Relaxed structures from a DFT study of these cases:
- trimethylaluminium adsorbed on a full inhibitor layer of butanethiol (bound by BuSH → C4H9S* + ½ H2; 5.7 per nm²) on bare Ru(0001)
- the reaction AlMe3 → AlMe2* + Me* (AlMe3 = trimethylaluminium) at a full inhibitor layer of butanethiol (bound by BuSH → C4H9S* + ½ H2; 5.7 per nm²) on bare Ru(0001)
- the reaction [C4H9S]* + AlMe3 → Me* + [C4H9S]AlMe2 (AlMe3 = trimethylaluminium) at a full inhibitor layer of butanethiol (bound by BuSH → C4H9S* + ½ H2; 5.7 per nm²) on bare Ru(0001)
- the reaction AlMe3 → C3H8Al* + H* (by C-H scission; AlMe3 = trimethylaluminium) at a full inhibitor layer of butanethiol (bound by BuSH → C4H9S* + ½ H2; 5.7 per nm²) on bare Ru(0001)
- trimethylaluminium adsorbed on a full inhibitor layer of butanethiol (bound by BuSH → C4H9S* + ½ H2; 5.7 per nm²), less one molecule per cell, on bare Ru(0001)
- the reaction AlMe3 → AlMe2* + Me* (AlMe3 = trimethylaluminium) at a full inhibitor layer of butanethiol (bound by BuSH → C4H9S* + ½ H2; 5.7 per nm²), less one molecule per cell, on bare Ru(0001)
- the reaction AlMe3 → C3H8Al* + H* (by C-H scission; AlMe3 = trimethylaluminium) at a full inhibitor layer of butanethiol (bound by BuSH → C4H9S* + ½ H2; 5.7 per nm²), less one molecule per cell, on bare Ru(0001)
- the reaction [C4H9S]* + AlMe3 → Me* + [C4H9S]AlMe2* (AlMe3 = trimethylaluminium) at a full inhibitor layer of butanethiol (bound by BuSH → C4H9S* + ½ H2; 5.7 per nm²), less one molecule per cell, on bare Ru(0001)

They can include metastable forms and reference structures, such as a clean host or a free molecule. Learned potentials proposed many of the starting structures, and made any amorphous part.

A slab (AlC39H90Ru100S9), relaxed in r2SCAN+rVV10 with the first 50 atoms held:
239
Lattice="13.485 0 0 -6.7425 11.6784 0 0 0 32.5" pbc="T T F"
Ru 0 1.557 6
Ru 2.697 1.557 6
Ru 5.394 1.557 6
Ru 8.091 1.557 6
Ru 10.788 1.557 6
Ru -1.349 3.893 6
Ru 1.348 3.893 6
Ru 4.045 3.893 6
Ru 6.742 3.893 6
Ru 9.439 3.893 6
Ru -2.697 6.229 6
Ru 0 6.229 6
Ru 2.697 6.229 6
Ru 5.394 6.229 6
Ru 8.091 6.229 6
Ru -4.046 8.564 6
Ru -1.349 8.564 6
Ru 1.348 8.564 6
Ru 4.045 8.564 6
Ru 6.742 8.564 6
Ru -5.394 10.9 6
Ru -2.697 10.9 6
Ru 0 10.9 6
Ru 2.697 10.9 6
Ru 5.394 10.9 6
Ru 1.348 0.779 8.126
Ru 4.045 0.779 8.126
Ru 6.742 0.779 8.126
Ru 9.439 0.779 8.126
Ru 12.136 0.779 8.126
Ru 0 3.114 8.126
Ru 2.697 3.114 8.126
Ru 5.394 3.114 8.126
Ru 8.091 3.114 8.126
Ru 10.788 3.114 8.126
Ru -1.349 5.45 8.126
Ru 1.348 5.45 8.126
Ru 4.045 5.45 8.126
Ru 6.742 5.45 8.126
Ru 9.439 5.45 8.126
Ru -2.697 7.786 8.126
Ru 0 7.786 8.126
Ru 2.697 7.786 8.126
Ru 5.394 7.786 8.126
Ru 8.091 7.786 8.126
Ru -4.046 10.121 8.126
Ru -1.349 10.121 8.126
Ru 1.348 10.121 8.126
Ru 4.045 10.121 8.126
Ru 6.742 10.121 8.126
Ru 8.083 1.549 10.248
Ru 0.02 1.565 10.245
Ru 10.79 1.554 10.216
Ru 1.34 3.885 10.249
Ru 4.049 3.898 10.236
Ru -2.696 6.232 10.246
Ru -0.013 6.212 10.216
Ru 2.7 6.232 10.238
Ru 5.401 6.236 10.22
Ru 8.079 6.226 10.235
Ru 1.352 8.542 10.242
Ru -4.047 8.569 10.242
Ru -1.351 8.558 10.241
Ru 4.054 8.564 10.235
Ru 6.736 8.571 10.247
Ru -0.011 10.904 10.243
Ru 5.398 10.906 10.244
Ru 2.699 1.556 10.254
Ru 5.388 1.553 10.254
Ru -1.35 3.892 10.265
Ru 6.731 3.891 10.264
Ru 9.452 3.869 10.25
Ru -5.39 10.904 10.258
Ru -2.693 10.899 10.266
Ru 2.694 10.925 10.262
Ru 1.338 0.771 12.327
Ru 4.035 0.79 12.335
Ru 12.123 0.778 12.281
Ru 2.677 3.115 12.304
Ru 10.784 3.111 12.31
Ru 8.098 3.195 12.334
Ru -1.331 5.425 12.33
Ru 4.046 5.431 12.291
Ru 9.453 5.445 12.283
Ru 1.381 5.484 12.293
Ru 6.754 5.47 12.324
Ru -2.678 7.75 12.315
Ru -0.003 7.783 12.27
Ru 2.715 7.775 12.312
Ru 5.391 7.787 12.297
Ru 8.07 7.78 12.294
Ru -4.031 10.098 12.335
Ru -1.325 10.089 12.342
Ru 1.365 10.056 12.269
Ru 4.069 10.102 12.31
Ru 6.744 10.168 12.34
Ru 6.768 0.689 12.398
Ru 9.389 0.735 12.45
Ru -0.05 3.136 12.355
Ru 5.328 3.111 12.362
H 6.773 2.329 13.155
C 8.001 0.549 14.049
S -4.086 8.417 14.037
S 10.849 1.203 14.137
S 7.985 4.694 14.142
S 2.716 4.862 14.095
S 4.137 8.601 14.116
S 0.091 9.165 14.132
S -0.609 4.466 14.338
S -5.803 11.38 14.339
S 4.603 1.91 14.352
H 1.49 11.323 14.615
H 8.137 1.418 14.695
Al 5.933 0.083 15.033
H -3.263 10.818 15.234
H -2.761 4.905 15.335
H 0.701 7.189 15.337
H 6.158 9.001 15.305
H 12.794 1.18 15.445
H 5.695 7.294 15.376
H 3.168 11.015 15.371
H 2.669 2.784 15.499
H 11.147 3.206 15.515
H 6.592 3.322 15.537
C 5.335 8.316 15.523
C 10.684 0.066 15.607
H 0.944 1.753 15.557
C -1.951 4.221 15.594
H 2.94 6.722 15.551
H -0.976 7.637 15.619
C 0.046 8.02 15.6
C 0.326 0.862 15.657
C 7.01 4.318 15.681
H 6.187 5.038 15.678
C 3.053 5.652 15.737
H 4.892 11.215 15.668
C 3.449 2.079 15.775
H 7.972 7.63 15.764
C -4.61 8.241 15.811
H -2.086 9.646 15.765
C -2.323 10.707 15.777
H 3.013 1.084 15.865
H 4.111 5.45 15.926
H -4.877 9.261 16.1
H -3.404 6.586 16.414
H -2.629 8.144 16.626
C 6.946 0.511 16.736
H 9.432 1.417 16.689
H 1.158 5.503 16.731
C -3.577 7.619 16.727
C 10.367 0.872 16.848
H 7.305 1.543 16.803
H -2.486 10.992 16.824
H 1.087 11.556 16.84
H 8.68 3.71 16.873
H 2.147 4.083 16.916
C 7.857 4.429 16.928
C 2.186 5.175 16.887
C 4.76 8.522 16.906
C 0.448 8.741 16.871
H 1.53 8.924 16.854
H -0.029 9.722 16.898
C 0.495 0.22 17.023
H 11.139 1.632 16.983
H 5.225 2.059 16.967
C 4.215 2.46 17.033
C -1.368 4.502 16.971
H 8.315 5.423 16.965
H -0.982 5.527 16.998
H 3.864 7.912 17.038
H 4.447 9.558 17.029
H 4.327 3.547 17.095
H -0.506 3.845 17.135
H 6.629 10.986 17.087
H -5.206 11.569 17.128
H 6.313 0.32 17.611
H 6.116 7.127 17.823
H 6.674 8.785 17.852
H 2.823 10.873 17.938
H 10.286 5.017 17.968
C 5.783 8.161 17.981
C 10.252 0.03 18.115
H 0.692 2.086 18.075
H 10.675 3.323 18.053
C -2.37 4.322 18.106
H 0.428 6.972 18.112
C 0.062 7.999 18.147
H 3.488 0.833 18.218
C 0.152 1.141 18.193
H 12.58 1.407 18.167
H 6.628 3.181 18.165
C 7.041 4.19 18.196
H 6.178 4.868 18.2
C 2.721 5.693 18.223
H 2.654 6.785 18.238
C -3.997 7.671 18.2
H -1.03 7.929 18.203
C 3.581 1.921 18.31
H 3.791 5.458 18.295
H 8.483 7.25 18.311
H -4.615 9.76 18.273
H 4.484 11.261 18.341
H 2.563 2.302 18.405
H -3.33 7.019 18.774
C -3.958 9.069 18.804
H -2.948 9.485 18.76
H 8.789 1.276 19.102
C 9.766 0.832 19.313
C 1.992 5.133 19.436
H 0.934 5.396 19.418
C 5.248 8.318 19.398
C 0.599 8.699 19.389
H 1.693 8.74 19.371
H 0.236 9.729 19.442
C 0.479 0.514 19.541
H 5.37 1.817 19.534
H 8.678 3.673 19.518
H 2.058 4.044 19.472
C 7.835 4.365 19.483
C -1.754 4.532 19.481
H 1.545 0.288 19.624
H 10.46 1.641 19.559
C 4.371 2.26 19.566
H 8.235 5.377 19.576
H -1.349 5.544 19.578
H 4.402 7.65 19.576
H 4.904 9.339 19.578
H 4.493 3.341 19.679
H -0.935 3.83 19.659
H 6.678 11.252 19.675
H -4.273 9.054 19.85
H 6.016 8.089 20.14
H 9.664 0.202 20.199
H -2.493 4.395 20.274
H 0.299 8.185 20.304
H 0.208 1.175 20.367
H 7.208 4.171 20.355
H 2.416 5.522 20.365
H 3.868 1.887 20.461

A slab (AlC39H90Ru100S9), relaxed in r2SCAN+rVV10 with the first 50 atoms held:
239
Lattice="13.485 0 0 -6.7425 11.6784 0 0 0 32.5" pbc="T T F"
Ru 0 1.557 6
Ru 2.697 1.557 6
Ru 5.394 1.557 6
Ru 8.091 1.557 6
Ru 10.788 1.557 6
Ru -1.349 3.893 6
Ru 1.348 3.893 6
Ru 4.045 3.893 6
Ru 6.742 3.893 6
Ru 9.439 3.893 6
Ru -2.697 6.229 6
Ru 0 6.229 6
Ru 2.697 6.229 6
Ru 5.394 6.229 6
Ru 8.091 6.229 6
Ru -4.046 8.564 6
Ru -1.349 8.564 6
Ru 1.348 8.564 6
Ru 4.045 8.564 6
Ru 6.742 8.564 6
Ru -5.394 10.9 6
Ru -2.697 10.9 6
Ru 0 10.9 6
Ru 2.697 10.9 6
Ru 5.394 10.9 6
Ru 1.348 0.779 8.126
Ru 4.045 0.779 8.126
Ru 6.742 0.779 8.126
Ru 9.439 0.779 8.126
Ru 12.136 0.779 8.126
Ru 0 3.114 8.126
Ru 2.697 3.114 8.126
Ru 5.394 3.114 8.126
Ru 8.091 3.114 8.126
Ru 10.788 3.114 8.126
Ru -1.349 5.45 8.126
Ru 1.348 5.45 8.126
Ru 4.045 5.45 8.126
Ru 6.742 5.45 8.126
Ru 9.439 5.45 8.126
Ru -2.697 7.786 8.126
Ru 0 7.786 8.126
Ru 2.697 7.786 8.126
Ru 5.394 7.786 8.126
Ru 8.091 7.786 8.126
Ru -4.046 10.121 8.126
Ru -1.349 10.121 8.126
Ru 1.348 10.121 8.126
Ru 4.045 10.121 8.126
Ru 6.742 10.121 8.126
Ru 0.022 1.564 10.243
Ru 2.7 1.555 10.25
Ru 5.392 1.56 10.25
Ru 8.094 1.552 10.237
Ru 10.793 1.552 10.216
Ru 1.34 3.878 10.246
Ru 4.049 3.898 10.241
Ru 9.455 3.869 10.244
Ru -2.692 6.238 10.241
Ru -0.015 6.222 10.225
Ru 2.713 6.236 10.236
Ru 5.402 6.226 10.226
Ru 8.079 6.226 10.237
Ru 1.349 8.548 10.231
Ru -4.05 8.568 10.24
Ru -1.363 8.568 10.248
Ru 4.057 8.563 10.249
Ru -0.011 10.901 10.243
Ru 5.394 10.906 10.246
Ru -1.35 3.894 10.265
Ru 6.73 3.892 10.273
Ru 6.732 8.567 10.257
Ru -5.388 10.906 10.256
Ru -2.697 10.904 10.265
Ru 2.708 10.915 10.285
Ru 6.805 0.711 12.349
Ru 1.343 0.774 12.322
Ru 4.048 0.792 12.325
Ru 12.134 0.772 12.282
Ru 2.686 3.117 12.308
Ru 10.787 3.105 12.307
Ru 8.116 3.2 12.327
Ru -1.338 5.428 12.33
Ru 4.035 5.426 12.299
Ru 9.461 5.425 12.287
Ru 1.377 5.458 12.28
Ru 6.733 5.46 12.335
Ru -2.68 7.751 12.311
Ru -0.015 7.766 12.268
Ru 2.674 7.775 12.314
Ru 5.381 7.77 12.309
Ru 8.063 7.774 12.292
Ru -4.035 10.098 12.323
Ru -1.347 10.144 12.341
Ru 1.333 10.088 12.266
Ru 4.106 10.073 12.344
Ru 6.749 10.17 12.334
Ru -0.056 3.133 12.352
Ru 5.336 3.111 12.368
Ru 9.411 0.73 12.467
H 6.805 2.348 13.159
C 8.051 0.473 14.041
S -4.103 8.444 14.012
S 8.066 4.747 14.11
S 2.718 4.764 14.099
S 1.233 8.424 14.051
S 10.886 1.198 14.156
S -0.62 4.463 14.33
S 4.524 8.62 14.282
H -1.656 9.296 14.255
S 4.677 1.814 14.381
S -5.726 11.463 14.379
H 1.538 11.214 14.573
H 8.228 1.308 14.728
Al 6.202 0.155 14.916
C -1.501 10.127 14.966
H -2.788 4.874 15.303
H 6.438 7.693 15.32
H -0.634 1.274 15.417
H 6.504 9.46 15.439
H -2.493 10.379 15.354
H 3.268 10.944 15.354
H 0.989 1.876 15.548
H 0.988 6.6 15.53
C 10.729 0.041 15.615
H 2.747 2.553 15.59
H 6.973 3.2 15.566
H 11.185 3.195 15.553
C -1.955 4.229 15.59
H 3.335 6.483 15.614
C 0.71 7.646 15.633
H -0.379 7.688 15.621
C 5.86 8.586 15.568
C 0.384 0.977 15.657
C 7.801 3.895 15.728
H 4.964 11.244 15.706
C 3.568 1.886 15.844
H 4.324 5.036 15.833
C 3.294 5.398 15.751
C -4.298 8.436 15.85
H -0.921 9.655 15.766
H 3.17 0.871 15.928
H 8.717 3.324 15.906
H 8.227 7.957 16.03
H -4.385 9.492 16.115
H -3.216 6.658 16.314
H -2.225 8.101 16.274
C -3.194 7.715 16.591
H 9.352 1.26 16.713
H 6.575 5.386 16.674
H 1.233 9.435 16.674
C 6.823 0.308 16.819
H 1.428 5.36 16.84
C 1.299 8.355 16.836
C 10.338 0.81 16.858
C 7.516 4.855 16.867
C 2.447 4.985 16.945
H 8.301 5.619 16.912
H 2.367 8.133 16.917
H 0.917 11.291 16.943
C 0.514 0.373 17.045
H 11.035 1.639 16.999
H 5.375 2.008 16.981
H 2.348 3.898 16.985
C -1.392 4.576 16.96
H -1.037 5.615 16.964
H 4.621 7.599 17.01
C 5.254 8.492 16.956
H 7.197 1.282 17.148
C 4.335 2.301 17.093
H 4.589 9.344 17.125
H 6.609 11.171 17.125
H 1.537 0.003 17.184
H 4.342 3.386 17.194
H -0.512 3.951 17.151
H -0.692 11.671 17.531
H 6.894 7.517 17.945
H 10.644 3.382 18.011
H 10.248 5.081 17.951
H -0.486 8.27 18.018
H 6.981 9.263 18.007
H 2.939 10.754 17.953
H -0.849 1.681 18.095
H 0.802 2.24 18.078
H 6.635 3.37 18.142
C -2.405 4.383 18.084
C -3.324 7.871 18.109
C 0.573 8.014 18.133
C 6.287 8.418 18.078
C 3.578 11.629 18.118
H 3.794 0.569 18.234
C 0.186 1.339 18.181
C 7.439 4.107 18.197
H -2.267 9.766 18.21
H 8.364 3.537 18.337
H 4.093 5.187 18.33
C 3.037 5.481 18.266
H 3.03 6.574 18.279
H 0.606 6.934 18.301
H -4.022 9.931 18.255
H 4.586 11.241 18.299
C 3.799 1.658 18.366
H -4.285 7.463 18.443
H 2.755 1.947 18.514
H -2.551 7.258 18.583
C -3.187 9.312 18.59
H 8.821 1.088 19.188
H 1.045 9.831 19.213
C 9.836 0.714 19.343
H 6.282 5.579 19.297
C 1.148 8.749 19.336
C 7.213 5.015 19.397
H 1.226 5.226 19.436
H 5.643 1.655 19.503
H 2.333 3.861 19.529
C -1.79 4.564 19.465
C 2.282 4.951 19.479
H 8.026 5.738 19.506
C 5.636 8.398 19.455
H 2.213 8.531 19.46
C 0.402 0.709 19.551
H 10.483 1.571 19.555
C 4.617 2.017 19.6
H -1.001 3.827 19.64
H -1.34 5.556 19.57
H 4.946 7.556 19.551
H 5.06 9.311 19.629
H 1.436 0.375 19.672
H 4.659 3.1 19.746
H -3.16 9.364 19.681
H 6.5 11.514 19.684
H 9.827 0.078 20.231
H 7.154 4.438 20.322
H -2.537 4.452 20.255
H 6.379 8.312 20.252
H 0.64 8.466 20.26
H 0.179 1.412 20.357
H 2.693 5.348 20.41
H 4.189 1.577 20.503

A slab (C36H81Ru100S9), relaxed in r2SCAN+rVV10 with the first 50 atoms held:
226
Lattice="13.485 0 0 -6.7425 11.6784 0 0 0 27.5" pbc="T T F"
Ru 0 1.557 6
Ru 2.697 1.557 6
Ru 5.394 1.557 6
Ru 8.091 1.557 6
Ru 10.788 1.557 6
Ru -1.349 3.893 6
Ru 1.348 3.893 6
Ru 4.045 3.893 6
Ru 6.742 3.893 6
Ru 9.439 3.893 6
Ru -2.697 6.229 6
Ru 0 6.229 6
Ru 2.697 6.229 6
Ru 5.394 6.229 6
Ru 8.091 6.229 6
Ru -4.046 8.564 6
Ru -1.349 8.564 6
Ru 1.348 8.564 6
Ru 4.045 8.564 6
Ru 6.742 8.564 6
Ru -5.394 10.9 6
Ru -2.697 10.9 6
Ru 0 10.9 6
Ru 2.697 10.9 6
Ru 5.394 10.9 6
Ru 1.348 0.779 8.126
Ru 4.045 0.779 8.126
Ru 6.742 0.779 8.126
Ru 9.439 0.779 8.126
Ru 12.136 0.779 8.126
Ru 0 3.114 8.126
Ru 2.697 3.114 8.126
Ru 5.394 3.114 8.126
Ru 8.091 3.114 8.126
Ru 10.788 3.114 8.126
Ru -1.349 5.45 8.126
Ru 1.348 5.45 8.126
Ru 4.045 5.45 8.126
Ru 6.742 5.45 8.126
Ru 9.439 5.45 8.126
Ru -2.697 7.786 8.126
Ru 0 7.786 8.126
Ru 2.697 7.786 8.126
Ru 5.394 7.786 8.126
Ru 8.091 7.786 8.126
Ru -4.046 10.121 8.126
Ru -1.349 10.121 8.126
Ru 1.348 10.121 8.126
Ru 4.045 10.121 8.126
Ru 6.742 10.121 8.126
Ru 8.081 1.548 10.239
Ru 2.697 1.562 10.225
Ru 5.399 1.55 10.239
Ru 4.05 3.893 10.249
Ru -2.695 6.236 10.242
Ru -0.006 6.224 10.247
Ru 2.71 6.238 10.246
Ru 5.407 6.23 10.224
Ru 8.085 6.232 10.249
Ru -4.048 8.565 10.243
Ru -1.355 8.56 10.238
Ru 1.351 8.561 10.243
Ru 4.059 8.562 10.247
Ru -2.698 10.902 10.239
Ru 10.785 1.547 10.253
Ru 0.01 1.563 10.254
Ru -1.348 3.891 10.269
Ru 1.344 3.878 10.252
Ru 6.737 3.898 10.251
Ru 9.447 3.884 10.251
Ru 6.738 8.572 10.265
Ru -5.393 10.907 10.254
Ru 0.006 10.901 10.259
Ru 2.7 10.894 10.273
Ru 5.397 10.907 10.259
Ru 1.363 0.789 12.306
Ru 4.061 0.784 12.289
Ru 6.761 0.753 12.34
Ru 9.42 0.77 12.313
Ru 12.104 0.785 12.332
Ru 2.712 3.123 12.324
Ru 5.387 3.103 12.323
Ru 10.791 3.112 12.309
Ru 8.091 3.153 12.285
Ru -1.34 5.435 12.33
Ru 4.042 5.43 12.289
Ru 6.733 5.443 12.332
Ru 9.451 5.415 12.308
Ru 1.377 5.46 12.294
Ru -2.663 7.763 12.315
Ru -0.03 7.775 12.3
Ru 2.664 7.801 12.322
Ru 5.392 7.772 12.306
Ru 8.072 7.784 12.311
Ru -4.013 10.127 12.32
Ru -1.348 10.125 12.267
Ru 1.336 10.139 12.327
Ru 4.096 10.081 12.343
Ru 6.751 10.18 12.339
Ru -0.046 3.141 12.359
S -4.034 8.501 13.989
S 5.359 1.519 14.088
S 2.871 4.625 14.128
S 8.079 4.662 14.092
S 1.236 8.491 14.059
S 10.671 1.217 14.182
S -0.502 4.511 14.299
S 4.592 8.613 14.292
S -5.71 11.441 14.33
H 3.183 10.901 15.311
H 3.999 0.063 15.431
H -0.556 1.312 15.385
H -2.607 4.836 15.449
H 6.541 7.73 15.36
H 1.116 1.844 15.493
H 4.724 4.017 15.521
H 6.546 9.496 15.463
C 10.534 0.065 15.64
C 0.457 0.977 15.611
C 4.378 1.073 15.605
H 3.526 1.759 15.574
H 7.223 3.036 15.605
H 11.468 3.174 15.64
C 3.922 4.75 15.649
H 4.362 5.751 15.612
C 5.925 8.605 15.587
C 8.02 3.777 15.708
C -1.724 4.225 15.66
H 0.888 6.799 15.679
C 1.466 7.728 15.725
H 8.973 3.247 15.771
H -2.132 7.388 15.785
H 2.533 7.49 15.765
C -4.024 8.374 15.819
H 4.806 11.382 15.822
H 8.83 7.51 16.048
H -2.035 9.103 16.137
H -4.519 9.281 16.179
C -2.615 8.196 16.349
H 8.884 0.941 16.702
H 6.845 5.235 16.766
H -0.012 8.855 16.807
H 1.584 9.584 16.795
H 5.962 0.433 16.91
C 9.956 0.767 16.855
C 5.166 1.189 16.892
H 5.663 2.164 16.935
H 2.644 3.534 16.88
C 3.104 4.529 16.908
C 7.803 4.712 16.88
H 2.274 5.244 16.932
H 8.583 5.484 16.876
H -0.773 5.666 16.942
C 1.055 8.626 16.873
C 0.59 0.357 16.99
H 10.415 1.757 16.961
C -1.051 4.605 16.969
H 4.62 7.654 17.004
C 5.3 8.515 16.966
H -0.11 4.049 17.061
H 4.675 9.396 17.145
H 6.642 11.188 17.082
H -5.144 11.616 17.098
C -2.593 7.884 17.846
H 6.922 7.475 17.931
H 3.709 0.086 18.02
H -0.687 1.734 18.039
H 1 2.2 18.016
H -3.267 7.042 18.042
H 7.039 9.219 18.028
C 4.261 1.026 18.11
C 0.331 1.338 18.126
H 3.504 1.818 18.1
H 10.637 4.913 18.114
H -1.59 7.538 18.119
C 6.331 8.385 18.085
H 3.017 10.66 18.05
C 3.439 11.665 18.148
H 7.067 3.193 18.216
H 11.266 3.285 18.201
H 4.761 3.953 18.161
C 7.841 3.967 18.211
C -1.92 4.338 18.192
C 3.943 4.682 18.173
H 4.419 5.669 18.165
H 0.891 6.98 18.249
C 1.367 7.968 18.216
H 8.794 3.435 18.292
H 2.448 7.784 18.282
H 4.517 11.528 18.296
H -3.976 9.433 18.506
H -2.272 9.887 18.589
C -2.972 9.061 18.732
H 8.508 0.84 19.237
C 9.582 0.68 19.365
C 5.022 1.053 19.427
C 3.119 4.52 19.444
C 7.659 4.888 19.409
H 6.693 5.398 19.371
H 8.436 5.657 19.432
C 0.906 8.798 19.407
H -0.182 8.917 19.401
H 1.345 9.8 19.383
H 5.773 0.258 19.462
C 0.531 0.703 19.496
H 10.043 1.659 19.526
H 2.653 3.531 19.488
C -1.206 4.671 19.495
H 2.318 5.263 19.485
H -0.929 5.729 19.533
C 5.678 8.359 19.461
H 1.555 0.338 19.608
H 5.544 2.005 19.562
H -0.287 4.087 19.593
H 4.992 7.512 19.555
H 5.095 9.269 19.631
H 6.604 11.528 19.634
H -2.953 8.789 19.79
H 9.729 0.091 20.274
H 4.354 0.918 20.28
H 0.337 1.413 20.303
H 7.71 4.335 20.35
H 3.734 4.637 20.339
H 6.417 8.278 20.261
H -1.832 4.461 20.365
H 1.186 8.333 20.355
